Relaxed structures: amorphous SiO2/HfO2 with an oxide layer of 75% Te and 25% Al

Each slab has the added oxide between SiO2 below and HfO2 above. Learned potentials melted, quenched and relaxed it. DFT then relaxed only its middle, for up to 12 steps.

A slab (Al2Hf24O111Si24Te6), relaxed in r2SCAN:
167
Lattice="10.5 0 0 0 10.5 0 0 0 30" pbc="T T F"
O 3.696 0.195 5.407
O 1.957 2.213 5.445
O 0.95 10.071 5.494
O 6.264 9.827 5.607
O 7.103 7.134 5.78
O 8.821 9.131 5.79
Si 2.177 0.62 5.867
O 6.562 4.452 5.875
O 9.173 5.46 5.871
O 1.336 4.87 5.961
O 0.394 7.495 6.122
O 3.919 3.954 6.219
Si 7.304 8.705 6.235
Si 5.102 0.3 6.263
Si 2.313 3.588 6.311
Si 7.601 5.665 6.317
Si 10.387 9.056 6.278
O 5.554 1.892 6.383
Si 0.138 5.901 6.472
Si 5.445 3.518 6.677
O 2.238 0.575 7.475
O 4.855 10.169 7.748
O 6.982 8.707 7.849
O 10.259 9.547 7.821
O 2.057 3.175 7.858
O 7.612 5.646 7.94
O 0.058 5.784 8.086
O 5.776 3.847 8.267
Si 1.889 1.726 8.543
Si 5.565 8.991 8.613
O 4.657 7.613 8.653
O 0.335 1.472 8.939
Si 6.919 4.729 9.071
Si 10.296 10.442 9.149
O 2.041 7.111 9.178
Si 0.802 6.096 9.455
O 2.898 1.634 9.754
Si 3.551 7.17 9.824
O 7.969 3.785 9.9
O 8.871 10.385 9.893
O 1.386 4.732 10.135
O 5.773 9.714 10.081
O 6.296 5.72 10.159
O 0.907 9.791 10.189
O 3.778 5.627 10.392
O 10.161 6.667 10.473
O 3.55 8.165 11.073
Si 2.603 4.847 11.206
Si 3.211 1.769 11.309
O 9.347 1.98 11.302
Si 8.631 3.397 11.332
Si 8.832 0.458 11.415
O 4.819 1.478 11.384
Si 5.743 0.095 11.461
Si 6.419 6.138 11.708
O 2.96 3.341 11.77
O 9.774 4.415 11.839
Si 9.548 6.028 11.836
Si 1.081 9.97 11.79
O 7.299 0.39 11.894
O 7.981 6.145 12.038
O 2.17 0.716 12.078
O 5.89 7.538 12.099
O 10.036 10.294 12.319
O 2.128 5.885 12.377
O 7.484 3.176 12.482
O 5.57 5.043 12.639
Al 4.452 8.323 12.565
O 1.534 8.638 12.601
O 5.048 9.929 12.738
O 10.248 6.753 13.071
Si 1.324 7.095 13.169
Te 6.243 3.713 13.778
O 4.285 8.038 14.366
O 1.733 7.033 14.673
Te 1.138 2.95 14.752
O 7.39 4.708 14.796
O 2.909 3.446 15.167
Te 5.413 9.181 15.502
O 0.184 4.259 15.604
O 6.994 8.277 15.707
O 2.52 9.522 15.738
Al 3.018 7.478 15.825
O 3.79 5.841 15.952
Te 0.777 10.053 15.96
O 1.073 1.533 16.063
Si 3.424 4.402 16.479
O 8.973 6.396 16.544
Te 7.201 5.809 16.712
O 8.633 0.244 16.848
O 4.529 8.226 16.89
O 4.699 3.628 17.097
Hf 0.338 5.794 17.117
O 1.687 7.318 17.087
O 2.112 4.398 17.484
O 7.78 4.228 17.552
O 0.608 9.785 17.806
Te 8.35 9.29 17.879
O 6.53 9.653 18.484
O 10.331 4.548 18.645
O 6.656 6.832 18.614
O 6.848 1.827 18.838
O 10.463 7.089 18.802
O 3.185 1.787 18.851
O 3.355 9.522 18.884
O 10.301 2.1 19.028
Hf 5.04 2.917 18.958
O 3.341 7.006 18.972
Hf 1.667 8.301 18.96
Hf 4.99 8.287 19.046
Hf 1.618 3.242 19.227
Hf 8.47 3.197 19.161
O 3.618 4.11 19.74
O 8.719 10.056 19.712
O 6.322 4.185 19.806
Hf 3.271 0.43 20.347
Hf 6.765 0.48 20.335
Hf 10.323 0.674 20.434
Hf 6.962 5.932 20.444
Hf 10.244 5.902 20.396
O 1.355 9.883 20.36
O 8.645 4.622 20.54
Hf 3.172 5.827 20.529
O 1.409 4.671 20.631
O 5.14 9.714 20.578
O 5.049 1.746 20.793
O 5.1 6.917 20.832
O 8.48 1.816 20.91
O 1.591 1.886 20.9
O 8.577 7.124 20.925
O 1.554 7.194 20.868
O 3.3 0.692 22.548
O 6.804 0.692 22.548
O 10.303 0.691 22.549
O 3.307 5.943 22.548
O 6.809 5.942 22.545
O 10.304 5.941 22.547
O 3.308 3.219 22.748
O 6.81 3.22 22.745
O 10.307 3.22 22.747
O 3.307 8.471 22.743
O 6.806 8.47 22.74
O 10.307 8.469 22.743
Hf 1.556 2.108 23.034
Hf 5.059 2.109 23.033
Hf 8.557 2.107 23.035
Hf 1.557 7.358 23.03
Hf 5.056 7.358 23.028
Hf 8.557 7.358 23.027
Hf 3.308 4.694 24.135
Hf 6.81 4.697 24.133
Hf 10.307 4.694 24.135
Hf 3.306 9.945 24.133
Hf 6.805 9.942 24.132
Hf 10.305 9.944 24.133
O 1.554 0.739 24.507
O 5.054 0.74 24.505
O 8.555 0.74 24.509
O 1.558 5.989 24.503
O 5.059 5.99 24.502
O 8.557 5.993 24.506
O 1.556 3.547 24.562
O 5.061 3.55 24.559
O 8.558 3.551 24.559
O 1.556 8.799 24.555
O 5.057 8.798 24.556
O 8.554 8.799 24.552

A slab (Al2Hf24O111Si24Te6), relaxed in r2SCAN:
167
Lattice="10.5 0 0 0 10.5 0 0 0 30" pbc="T T F"
O 8.274 3.358 5.383
O 6.327 1.685 5.464
O 5.627 4.313 5.698
O 10.084 5.055 5.792
O 4.597 10.316 5.824
O 1.891 0.118 5.923
Si 6.782 3.162 5.955
O 0.167 2.249 6.098
Si 9.652 3.538 6.239
O 1.067 7.062 6.245
O 9.786 10.264 6.224
O 9.02 7.674 6.264
O 7.184 9.766 6.327
Si 5.993 0.391 6.392
O 3.303 5.57 6.54
O 3.271 8.268 6.464
Si 3.222 9.884 6.545
Si 0.534 0.724 6.627
Si 10.114 6.482 6.603
Si 8.67 9.215 6.755
Si 4.653 4.762 6.964
Si 2.508 6.942 6.957
O 6.888 3.154 7.583
O 4.352 3.371 7.801
O 9.363 3.619 7.822
O 5.704 0.952 7.916
O 5.41 5.811 7.93
O 3.261 10.345 8.097
O 9.987 6.098 8.194
O 0.81 0.624 8.256
Si 5.638 2.513 8.389
O 8.748 9.251 8.377
O 2.224 7.022 8.549
Si 9.175 4.836 8.861
O 6.569 7.898 8.874
Si 2.168 0.381 9.146
O 7.698 5.417 9.125
Si 6.348 6.304 9.13
Si 7.679 8.906 9.534
O 2.605 1.891 9.667
O 3.006 4.727 9.844
O 5.854 2.786 9.943
Si 2.419 6.273 9.975
O 6.973 10.252 10.125
O 9.711 4.361 10.276
O 2.067 9.828 10.416
Si 2.709 3.25 10.569
O 5.679 6.078 10.575
O 3.339 7.427 10.66
O 8.356 8.165 10.828
O 1.086 6.083 10.879
O 4.514 9.878 11.019
Si 3.208 8.939 11.22
O 1.351 3.467 11.397
Si 0.312 4.729 11.39
Si 6.004 10.339 11.431
Si 5.496 2.82 11.521
O 3.892 2.961 11.646
O 5.972 1.35 12.066
Si 5.915 5.767 12.139
O 6.113 4.139 12.272
Si 7.767 8.117 12.347
O 6.549 9.199 12.452
O 7.213 6.615 12.668
O 10.163 4.858 12.822
O 3.074 8.621 12.835
O 4.641 6.355 12.953
O 8.903 8.56 13.428
Si 3.723 7.421 13.769
Al 10.459 3.978 14.266
O 1.805 3.757 14.421
O 2.448 6.552 14.394
O 9.343 2.714 14.607
O 4.521 8.105 14.996
O 7.061 9.851 15.118
Te 3.484 1.552 15.307
Te 8.72 9.082 15.303
O 9.655 0.227 15.362
O 4.374 4.764 15.384
Te 2.333 5.069 15.638
O 0.002 5.158 15.582
O 2.179 0.221 15.817
O 4.882 0.527 15.92
Si 9.322 1.783 15.92
O 7.233 5.055 16.38
Hf 5.589 9.193 16.39
Te 2.02 8.978 16.627
O 7.844 1.714 16.687
O 3.359 2.748 16.697
Te 5.484 5.671 16.703
O 0.04 2.257 16.857
Hf 9.163 5.825 16.886
O 7.121 7.843 16.854
O 10.496 7.385 17.006
O 3.693 8.754 17.506
O 5.118 4.529 18.243
O 1.28 9.601 18.242
O 9.482 4.436 18.285
Te 7.294 2.488 18.45
O 5.939 9.663 18.367
O 5.416 1.744 18.505
O 2.068 1.577 18.636
O 2.002 4.17 18.647
O 8.784 6.762 18.695
Hf 0.392 2.754 18.79
O 8.942 9.327 18.752
O 9.059 1.837 18.939
Hf 3.665 2.779 18.861
O 2.057 7.137 18.852
O 5.318 7.115 18.854
Hf 0.059 7.942 18.982
Hf 7.196 8.078 19.012
Al 3.685 7.778 19.277
Hf 1.979 0.155 20.108
Hf 5.452 0.183 20.071
O 7.176 1.266 20.106
Hf 9.038 0.212 20.199
Hf 8.91 5.269 20.182
Hf 1.928 5.474 20.184
Hf 5.462 5.46 20.216
O 0.328 1.264 20.373
O 3.745 1.257 20.364
O 0.131 6.483 20.394
O 3.702 9.207 20.358
O 3.839 3.952 20.55
O 7.215 4.037 20.519
O 7.186 6.551 20.457
O 0.165 3.971 20.589
O 3.701 6.474 20.569
O 0.299 9.252 20.607
O 7.137 9.308 20.65
O 1.972 5.12 22.256
O 5.473 5.124 22.257
O 8.964 5.125 22.258
O 1.972 10.369 22.251
O 5.473 10.373 22.253
O 8.963 10.373 22.252
O 1.975 2.594 22.447
O 1.974 7.843 22.449
O 5.477 2.596 22.452
O 8.975 2.597 22.45
O 5.474 7.845 22.453
O 8.973 7.846 22.45
Hf 0.225 3.709 22.738
Hf 3.725 3.709 22.738
Hf 7.224 3.714 22.741
Hf 0.225 8.957 22.734
Hf 3.726 8.958 22.735
Hf 7.224 8.963 22.738
Hf 1.975 1.122 23.834
Hf 5.475 1.123 23.838
Hf 8.973 1.124 23.836
Hf 1.975 6.372 23.838
Hf 5.475 6.374 23.842
Hf 8.973 6.375 23.841
O 0.223 5.079 24.209
O 3.724 5.078 24.212
O 7.222 5.08 24.22
O 0.222 10.328 24.204
O 3.724 10.328 24.206
O 7.223 10.329 24.214
O 0.226 2.269 24.263
O 3.724 2.269 24.264
O 7.226 2.271 24.265
O 0.225 7.521 24.264
O 3.724 7.521 24.266
O 7.226 7.522 24.267

A slab (Al2Hf24O111Si24Te6), relaxed in r2SCAN:
167
Lattice="10.5 0 0 0 10.5 0 0 0 30" pbc="T T F"
O 10.432 10.447 5.171
O 2.629 0.649 5.271
O 0.204 5.222 5.269
O 7.85 9.579 5.294
O 0.784 2.546 5.449
O 2.8 4.302 5.388
O 5.471 4.987 5.5
O 8.093 5.905 5.46
O 9.876 7.841 5.622
O 6.049 7.687 5.653
O 5.212 10.276 5.668
Si 1.084 0.961 5.752
Si 1.238 4.073 5.85
Si 9.383 9.387 5.864
O 4.524 2.376 5.984
Si 6.55 6.152 5.967
Si 9.622 6.257 5.969
Si 4.026 0.804 6.14
Si 4.257 4.004 6.083
Si 6.425 9.243 6.052
O 1.032 0.646 7.34
O 1.184 4.244 7.462
O 9.28 9.691 7.469
O 4.113 4.438 7.641
O 6.723 6.075 7.561
O 9.85 6.064 7.588
O 3.598 0.367 7.673
O 6.734 9.429 7.654
Si 8.024 10.09 8.417
Si 2.177 0.593 8.462
O 7.815 1.216 8.508
Si 0.467 5.274 8.482
O 5.628 2.714 8.787
O 1.502 6.6 8.796
O 7.87 3.886 8.981
Si 7.188 5.408 8.973
Si 4.753 4.057 9.065
O 1.87 9.557 9.125
Si 7.139 2.443 9.3
O 1.968 1.87 9.402
Si 1.484 8.027 9.642
O 5.74 5.175 9.7
O 8.184 6.403 9.736
O 0.061 4.671 9.94
O 8.255 9.569 9.904
O 3.599 3.805 10.135
O 10.399 8.05 10.102
Si 2.624 2.655 10.666
O 2.583 7.787 10.834
O 7.063 1.981 10.859
Te 8.676 7.963 10.891
O 3.351 1.468 11.426
Si 0.314 4.414 11.545
O 1.613 3.453 11.63
Si 6.895 1.149 12.233
O 9.678 3.51 12.287
Si 3.148 8.138 12.306
O 7.12 10.051 12.277
O 0.443 5.804 12.39
O 3.811 9.615 12.395
O 9.79 8.207 12.605
Si 3.915 0.697 12.711
O 4.323 7.138 12.817
O 5.404 1.349 12.888
O 8.057 1.712 13.233
Si 0.386 7.215 13.264
O 1.864 7.927 13.283
Si 9.515 2.393 13.469
O 6.841 7.781 13.539
O 0.277 1.347 13.585
O 5.98 5.358 13.796
Si 5.516 6.898 13.877
O 2.982 1.01 13.979
Te 7.682 9.389 14.168
Si 1.5 1.04 14.682
O 10.492 7.108 14.828
O 9.343 3.067 14.935
O 5.991 9.983 14.934
Te 6.696 4.307 15.302
O 5.059 7.212 15.445
O 1.301 10.072 15.39
O 1.649 2.364 15.623
O 8.779 0.427 15.988
O 7.701 5.679 16.074
O 2.422 6.874 16.099
O 7.715 8.497 16.061
Te 0.748 4.071 16.234
O 5.081 4.563 16.248
Hf 0.999 8.225 16.177
Al 8.954 2.095 16.423
Te 5.294 1.204 16.537
Hf 5.793 8.694 16.65
O 4.075 10.21 16.8
O 7.445 2.905 16.965
Hf 3.901 6.031 17.031
O 10.295 2.874 17.321
O 2.34 4.403 17.315
O 9.842 8.124 17.535
O 6.456 0.076 17.561
Hf 8.601 9.84 17.647
O 10.273 5.385 17.737
Hf 8.496 6.445 17.83
O 0.284 0.035 17.918
O 4.745 2.062 18.138
O 4.704 7.663 18.081
O 1.792 8.383 18.138
O 7.203 8.248 18.376
O 8.638 1.369 18.484
Hf 2.634 10.161 18.507
O 2.225 1.553 18.587
Al 7.987 3.175 18.736
O 7.351 4.955 18.695
O 4.242 5.095 18.87
Hf 3.004 3.304 18.959
Te 10.312 0.985 19.501
O 4.277 10.05 19.633
O 9.342 6.708 19.743
Hf 0.331 8.204 19.657
O 9.306 3.509 19.844
Hf 5.719 8.43 19.824
O 9.342 9.782 19.802
O 6.718 2.792 19.91
Hf 0.033 4.982 19.916
Hf 5.782 4.68 20.049
Hf 5.362 1.341 20.088
O 1.563 3.593 20.26
O 1.412 6.631 20.314
O 1.481 9.94 20.298
O 6.668 10.215 20.398
O 4.262 3.015 20.484
O 6.412 6.642 20.527
O 5.376 8.511 21.854
O 0.205 4.957 22.005
O 0.199 8.314 22.031
O 0.298 1.31 22.128
O 5.505 4.906 22.05
O 2.74 8.386 22.121
O 5.551 1.421 22.178
O 2.817 4.924 22.18
O 2.757 1.268 22.266
Hf 1.917 3.132 22.408
Hf 1.71 6.587 22.427
Hf 6.743 10.081 22.414
O 8.012 4.625 22.47
Hf 1.628 10.083 22.491
Hf 6.953 6.451 22.597
O 7.988 8.477 22.641
O 8.062 0.993 23.066
Hf 4.227 8.359 23.535
Hf 6.864 2.93 23.556
Hf 9.591 4.81 23.654
Hf 4.346 5.06 23.689
Hf 9.649 8.152 23.692
Hf 4.279 1.173 23.788
Hf 9.824 1.473 23.787
O 0.587 3.136 23.934
O 3.503 3.137 23.858
O 0.396 6.562 23.996
O 3.083 6.677 24.025
O 5.575 6.889 23.971
O 5.522 9.896 23.984
O 8.456 6.503 24.115
O 2.972 10.019 24.097
O 10.495 10.047 24.14
O 8.674 3.082 24.496
O 6.035 4.415 24.476
O 5.804 1.863 24.796

A slab (Al2Hf24O111Si24Te6), relaxed in r2SCAN:
167
Lattice="10.5 0 0 0 10.5 0 0 0 30" pbc="T T F"
O 8.019 7.15 5.35
O 6.321 9.27 5.456
O 5.318 6.712 5.602
O 4.869 4.063 5.743
O 8.17 0.663 5.806
Si 6.573 7.713 5.928
O 5.598 1.404 5.978
O 0.346 6.641 5.997
Si 6.651 0.181 6.242
O 3.066 2.214 6.155
O 2.818 5.676 6.249
Si 4.449 5.534 6.343
O 0.367 1.914 6.394
Si 9.285 6.987 6.389
Si 4.62 2.615 6.475
O 8.524 3.012 6.575
Si 9.27 1.555 6.671
O 1.88 10.378 6.721
Si 1.857 1.486 6.953
Si 1.638 6.504 6.999
O 9.398 8.479 7.041
O 8.886 5.684 7.271
O 2.342 7.92 7.319
O 6.735 7.722 7.548
Si 8.494 4.187 7.687
O 6.513 10.289 7.84
O 4.791 5.529 7.938
O 9.37 0.597 7.994
Si 1.972 9.331 7.954
O 4.869 2.918 8.077
Si 9.541 9.507 8.297
O 7.057 4.287 8.388
O 2.27 1.735 8.54
O 1.124 5.967 8.466
O 9.59 3.572 8.715
Si 5.484 4.293 8.732
Si 6.81 8.898 8.658
O 0.569 9.319 8.79
O 3.149 9.835 8.946
O 8.308 9.062 9.29
O 5.647 8.858 9.762
Si 2.969 1.571 9.983
Si 0.815 6.31 10.047
Si 4.291 9.691 10.098
O 4.431 0.81 10.225
Si 9.787 3.767 10.308
O 5.372 4.319 10.342
O 9.948 7.181 10.386
O 3.16 3.068 10.548
O 0.437 4.863 10.624
O 2.007 7.099 10.805
O 1.922 0.801 10.947
O 8.341 4.146 10.976
O 10.354 2.513 11.15
Si 4.402 3.615 11.434
O 3.728 8.918 11.379
Si 2.497 8.08 12.035
Te 9.411 7.598 12.22
O 4.985 2.39 12.338
Si 1.823 0.369 12.49
O 3.814 4.716 12.463
O 1.426 9.282 12.483
Si 8.214 4.492 12.563
O 8.259 6.135 12.626
Si 0.217 2.804 12.72
O 1.444 3.789 13.083
O 0.311 6.92 13.123
O 0.673 1.299 13.212
O 3.23 0.564 13.254
O 9.481 3.73 13.262
O 3.035 7.295 13.318
O 6.919 4.136 13.449
Si 4.331 1.684 13.675
Si 2.871 4.21 13.678
O 3.494 2.89 14.391
O 8.709 1.617 14.619
O 5.466 1.143 14.657
O 2.863 5.239 14.936
Te 6.938 3.416 15.343
Te 2.735 7.441 15.276
Te 9.673 0.403 15.549
O 8.888 7.477 15.478
O 4.108 8.571 15.453
Te 9.725 5.813 15.57
O 5.449 4.409 15.897
O 8.16 4.775 16.074
O 8.223 9.948 16.306
Al 3.803 4.69 16.441
Te 5.539 0.141 16.52
O 3.826 0.804 16.898
O 10.247 1.519 16.968
O 3.449 6.381 16.983
Al 8.276 8.315 16.962
O 6.557 1.663 17.061
O 10.487 6.185 17.189
O 2.932 3.526 17.384
O 6.796 7.609 17.463
Hf 3.233 1.954 18.434
O 9.233 8.378 18.465
O 5.611 10.413 18.665
O 8.462 2.918 18.812
O 5.037 5.321 18.869
O 8.533 0.342 18.976
O 1.552 0.789 18.986
Hf 10.08 1.579 18.977
O 1.512 5.512 19.032
Hf 3.254 6.585 19.019
O 5.048 2.519 19.064
O 8.496 5.838 19.132
Hf 6.876 1.632 19.177
Hf 6.56 6.742 19.172
Hf 10.375 6.835 19.229
O 1.899 8.118 19.168
O 4.701 7.824 19.609
O 3.044 3.013 20.307
O 10.447 3.103 20.274
Hf 8.515 4.261 20.4
O 7.027 8.29 20.425
Hf 8.693 9.405 20.388
Hf 5.266 9.54 20.422
Hf 1.52 9.714 20.368
Hf 5.023 4.047 20.46
Hf 1.539 4.266 20.561
O 6.831 3.049 20.703
O 10.37 8.309 20.701
O 10.303 0.361 20.838
O 3.395 10.386 20.826
O 6.838 0.34 20.922
O 6.715 5.495 20.931
O 3.342 5.566 20.907
O 10.287 5.573 20.949
O 1.576 4.376 22.57
O 5.071 4.377 22.573
O 8.581 4.379 22.573
O 1.571 9.627 22.565
O 5.081 9.628 22.566
O 8.575 9.629 22.565
O 1.58 1.655 22.753
O 5.074 1.656 22.759
O 8.577 1.655 22.759
O 1.577 6.901 22.763
O 5.076 6.903 22.761
O 8.574 6.904 22.761
Hf 3.326 0.537 23.044
Hf 6.825 0.538 23.047
Hf 10.328 0.536 23.046
Hf 3.326 5.784 23.055
Hf 6.825 5.787 23.052
Hf 10.325 5.785 23.055
Hf 1.576 8.371 24.15
Hf 5.077 8.372 24.149
Hf 1.578 3.12 24.151
Hf 5.075 3.12 24.154
Hf 8.579 3.12 24.152
Hf 8.576 8.375 24.15
O 3.321 4.411 24.529
O 6.826 4.414 24.523
O 10.33 4.413 24.53
O 3.323 9.661 24.512
O 6.828 9.667 24.521
O 10.325 9.665 24.52
O 3.326 1.967 24.579
O 6.825 1.974 24.575
O 10.329 1.971 24.572
O 3.328 7.221 24.581
O 6.824 7.224 24.579
O 10.324 7.223 24.578

A slab (Al2Hf24O111Si24Te6), relaxed in r2SCAN:
167
Lattice="10.5 0 0 0 10.5 0 0 0 30" pbc="T T F"
O 5.676 0.878 5.336
O 5.989 3.707 5.468
O 4.788 8.552 5.552
O 7.83 5.786 5.744
O 5.156 6.067 6.098
Si 5.959 2.256 6.218
Si 6.423 5.077 6.244
O -0.001 6.681 6.191
O 2.629 6.923 6.23
Si 5.198 10.013 6.155
Si 4.192 7.309 6.458
O 2.158 2.069 6.612
O 1.403 4.589 6.607
Si 8.938 6.659 6.598
O 8.448 8.192 6.591
O 8.978 0.225 6.826
O 7.445 2.252 6.841
O 3.774 10.405 6.824
Si 1.363 6.176 6.931
O 10.113 2.678 7.134
O 6.44 9.789 7.176
O 4.737 2.256 7.318
Si 1.163 3.161 7.294
Si 3.377 1.341 7.408
Si 8.837 1.728 7.439
Si 8.029 9.513 7.384
O 6.666 4.734 7.838
O 8.926 6.031 8.109
O 4.245 7.67 8.056
O 1.363 6.406 8.559
O 6.693 7.176 8.679
O 1.645 3.34 8.85
Si 7.486 5.762 8.792
O 2.813 1.052 8.905
O 8.643 1.626 9.046
O 8.263 9.516 8.994
Si 5.213 7.354 9.296
Si 7.885 0.397 9.835
Si 2.716 2.446 9.784
O 4.008 6.257 9.88
Si 2.339 6.402 9.925
O 6.291 0.735 9.99
O 4.326 2.665 10.096
O 7.874 5.319 10.283
O 5.383 8.325 10.586
O 1.874 7.783 10.687
O 1.791 5.177 10.851
Si 5.348 1.69 10.956
O 9.842 7.156 11.115
O 8.55 0.27 11.277
O 2.081 2.635 11.261
Si 8.556 6.233 11.486
O 6.446 2.627 11.702
Si 0.641 7.916 11.737
O 7.368 7.238 11.841
O 4.48 0.827 12.032
Si 2.1 4.094 12.038
O 0.25 9.465 12.047
Si 5.918 7.889 12.067
Te 9.656 3.293 12.25
Si 9.61 0.046 12.468
O 9.019 5.205 12.622
O 3.458 4.624 12.693
O 10.303 1.457 12.842
O 4.886 6.867 12.763
O 0.781 3.988 13.029
O 6.201 9.183 13.017
O 1.175 7.229 13.122
Si 6.673 3.109 13.235
O 6.067 4.606 13.322
Si 4.655 5.407 13.456
Te 3.258 0.63 13.633
O 8.293 2.995 13.553
O 8.71 9.984 13.7
O 2.945 2.338 13.998
Si 7.365 9.228 14.156
O 5.998 2.127 14.285
O 7.695 7.638 14.431
O 4.253 5.555 15
Te 1.394 6.992 15.005
O 4.169 0.186 15.35
O 2.706 8.219 15.314
O 10.368 7.937 15.525
O 6.79 9.912 15.52
Te 8.541 6.558 15.749
Hf 5.871 1.442 16.129
O 6.989 5.548 16.077
O 1.69 10.427 16.193
Al 3.248 9.494 16.526
Te 10.416 0.246 16.598
Hf 5.162 5.026 16.699
O 4.778 3.068 16.787
Al 6.431 8.852 16.935
O 7.514 2.103 16.968
O 7.958 7.859 16.975
O 4.752 8.462 16.995
O 0.337 1.978 17.201
O 5.062 0.789 17.953
O 4.007 5.716 18.069
O 2.874 9.39 18.328
O 7.092 9.756 18.278
O 10.086 9.904 18.27
O 9.649 4.215 18.527
O 6.249 4.295 18.538
Hf 7.968 3.027 18.681
O 2.646 3.465 18.829
Hf 4.571 2.774 18.92
O 9.719 6.919 18.918
O 6.196 7.212 18.887
Hf 4.014 7.657 18.946
Hf 0.695 2.852 18.967
Hf 8.101 7.996 19.165
O 2.206 6.85 19.432
O 9.334 1.848 19.589
Te 5.89 0.166 19.699
O 6.529 1.961 19.692
O 1.234 1.239 19.995
Hf 9.943 0.052 20.234
O 4.098 1.212 20.155
Hf 2.832 5.195 20.162
Hf 9.575 5.445 20.212
Hf 6.194 5.563 20.248
Hf 2.631 10.251 20.156
O 4.6 3.961 20.594
O 7.965 4.133 20.575
O 0.883 4.304 20.587
O 4.438 6.446 20.604
O 4.236 9.031 20.56
O 8.28 9.401 20.595
O 7.91 6.635 20.662
O 0.946 9.265 20.731
O 2.731 5.21 22.327
O 6.229 5.213 22.327
O 9.722 5.214 22.328
O 2.73 10.46 22.328
O 6.23 10.464 22.329
O 9.723 10.465 22.329
O 2.735 2.684 22.519
O 6.235 2.687 22.525
O 9.734 2.688 22.525
O 2.736 7.935 22.52
O 6.236 7.937 22.525
O 9.733 7.939 22.525
Hf 0.985 3.801 22.811
Hf 4.485 3.802 22.812
Hf 7.983 3.804 22.814
Hf 0.985 9.051 22.812
Hf 4.486 9.051 22.813
Hf 7.983 9.054 22.816
Hf 2.735 1.215 23.912
Hf 6.235 1.216 23.915
Hf 9.734 1.218 23.914
Hf 2.735 6.464 23.91
Hf 6.235 6.464 23.913
Hf 9.734 6.467 23.913
O 0.987 2.363 24.338
O 4.483 2.363 24.339
O 7.986 2.366 24.34
O 0.981 5.171 24.28
O 4.484 5.17 24.283
O 7.98 5.174 24.286
O 0.987 7.612 24.337
O 4.484 7.612 24.339
O 7.986 7.615 24.341
O 0.981 10.422 24.282
O 4.485 10.421 24.284
O 7.98 10.425 24.289
